Relaxed surfaces of TeSeO4 (P21)

Miller indices refer to the conventional cell with roughly a = 4.5 Å, b = 5.2 Å, c = 7.4 Å, beta = 90.7°. A slab's termination, or an adsorbate's site, needn't be the most stable one. Unless it was free, the lattice is the bulk crystal's, which may come from another functional.

A (100) slab (24 O, 6 Se and 6 Te atoms), relaxed in r2SCAN+rVV10:
36
Lattice="5.1411 0 0 0 7.3173 0 0 0 28.0139" pbc="T T F"
O 4.271 3.449 7.202
O 4.571 0.812 7.472
Se 4.753 2.356 8.271
Te 5.137 6.403 8.445
O 1.554 7.301 8.963
O 3.14 2.197 9.211
O 0.572 4.758 9.596
O 4.022 6.848 9.952
Te 2.68 0.875 10.499
Se 2.007 4.428 10.555
O 1.526 2.957 11.219
O 4.407 1.384 11.616
O 1.795 5.607 11.81
O 4.104 3.996 12.186
Se 4.682 2.601 12.821
Te 0.111 6.216 12.982
O 1.316 0.242 13.534
O 3.144 2.216 13.769
O 0.573 4.839 14.245
O 3.886 6.813 14.48
Te 2.682 0.839 15.032
Se 2.112 4.454 15.192
O 1.533 3.059 15.828
O 4.366 1.448 16.204
O 1.836 5.671 16.398
O 4.097 4.098 16.795
Se 4.577 2.627 17.459
Te 0.11 6.18 17.515
O 1.451 0.207 18.062
O 3.142 2.297 18.417
O 0.569 4.858 18.803
O 4.124 7.072 19.051
Te 2.567 0.652 19.569
Se 2.182 4.699 19.743
O 2 6.243 20.541
O 1.701 3.606 20.812

A (001) slab (16 O, 4 Se and 4 Te atoms), relaxed in r2SCAN+rVV10:
24
Lattice="4.4887 0 0 0 5.1411 0 0 0 29.8002" pbc="T T F"
O 2.183 1.261 7.332
Se 1.284 2.03 8.413
O 0.271 0.574 8.977
O 2.323 2.071 9.83
Te 3.419 0.229 10.282
O 0.206 3.843 10.832
O 4.015 1.257 11.726
Te 0.907 2.765 12.204
O 1.998 4.557 12.707
O 4.116 3.222 13.566
Se 3.175 4.767 13.961
O 1.658 1.576 14.464
O 2.51 4.146 15.336
Se 0.993 2.196 15.839
O 0.052 0.651 16.234
O 2.17 1.987 17.093
Te 3.261 0.195 17.596
O 0.153 3.828 18.074
O 3.962 1.273 18.968
Te 0.749 2.8 19.518
O 1.845 4.642 19.97
O 3.897 3.144 20.823
Se 2.884 4.601 21.387
O 1.985 3.831 22.468

A (102) slab (32 O, 8 Se and 8 Te atoms), relaxed in r2SCAN+rVV10 with the first 18 atoms held:
48
Lattice="5.1411 0 0 0 11.6643 0 0 0 26.7861" pbc="T T F"
O 4.118 8.695 11.209
O 4.527 3.997 11.643
O 3.823 0.616 11.882
O 1.253 1.737 12.088
O 1.956 10.021 12.327
O 1.547 5.322 12.761
O 0.603 7.672 13.193
Se 4.735 3.829 13.341
Te 2.701 1.008 13.358
Se 2.165 6.693 13.445
Te 0.13 9.514 13.428
O 3.173 2.85 13.593
O 4.118 5.2 14.025
O 4.527 0.501 14.459
O 3.823 8.785 14.698
O 1.253 9.906 14.904
O 1.956 6.525 15.143
O 1.547 1.827 15.577
O 0.912 3.715 7.34
Se 1.445 2.057 7.733
O 0.049 1.217 7.816
Te 0.085 5.396 8.068
O 4.51 7.178 8.935
O 3.997 4.334 9.103
O 1.499 5.574 9.279
O 1.847 2.18 9.44
O 1.474 8.743 9.974
O 0.645 11.219 10.287
Te 0.147 1.351 10.606
Te 2.741 4.597 10.588
Se 4.824 7.323 10.635
Se 2.134 10.091 10.601
O 3.279 6.345 11.053
O 0.709 4.177 15.733
Se 4.704 0.43 16.185
Se 2.254 3.199 16.151
Te 0.17 5.925 16.198
Te 2.717 9.171 16.18
O 3.216 10.967 16.499
O 4.044 1.779 16.812
O 4.418 8.342 17.346
O 4.069 4.948 17.507
O 1.427 6.188 17.683
O 1.94 3.344 17.851
Te 2.655 5.126 18.718
O 2.619 9.305 18.97
Se 4.015 8.465 19.053
O 3.482 6.807 19.446

A (101) slab (24 O, 6 Se and 6 Te atoms), relaxed in r2SCAN+rVV10:
36
Lattice="5.1411 0 0 0 8.6401 0 0 0 24.5686" pbc="T T F"
O 0.675 2.121 7.115
Te 0.046 4.022 7.207
O 4.488 6.052 7.32
O 1.315 8.197 7.561
Se 1.956 1.033 7.797
O 1.518 4.601 8.206
O 4.011 3.472 8.628
Se 4.801 6.906 8.787
O 4.022 8.34 8.821
O 1.759 1.461 9.504
O 3.315 6.058 9.668
Te 2.726 4.291 9.873
Te 0.175 1.257 10.863
O 4.453 3.97 11.135
O 0.63 8.04 11.156
O 1.543 5.677 11.602
Se 2.147 7.217 11.781
O 1.369 2.052 12.058
O 3.94 0.903 12.511
Se 4.717 4.378 12.787
O 4.113 5.918 12.966
O 3.201 3.555 13.413
O 1.882 7.625 13.434
Te 2.746 1.698 13.706
Te 0.155 7.304 14.696
O 0.745 5.537 14.9
O 4.329 1.494 15.065
O 1.452 3.255 15.748
Se 2.231 4.689 15.782
O 1.44 8.123 15.94
O 4.088 6.994 16.363
Se 4.526 1.922 16.771
O 3.886 3.398 17.008
O 1.918 5.543 17.249
Te 2.616 7.573 17.362
O 3.245 0.834 17.453
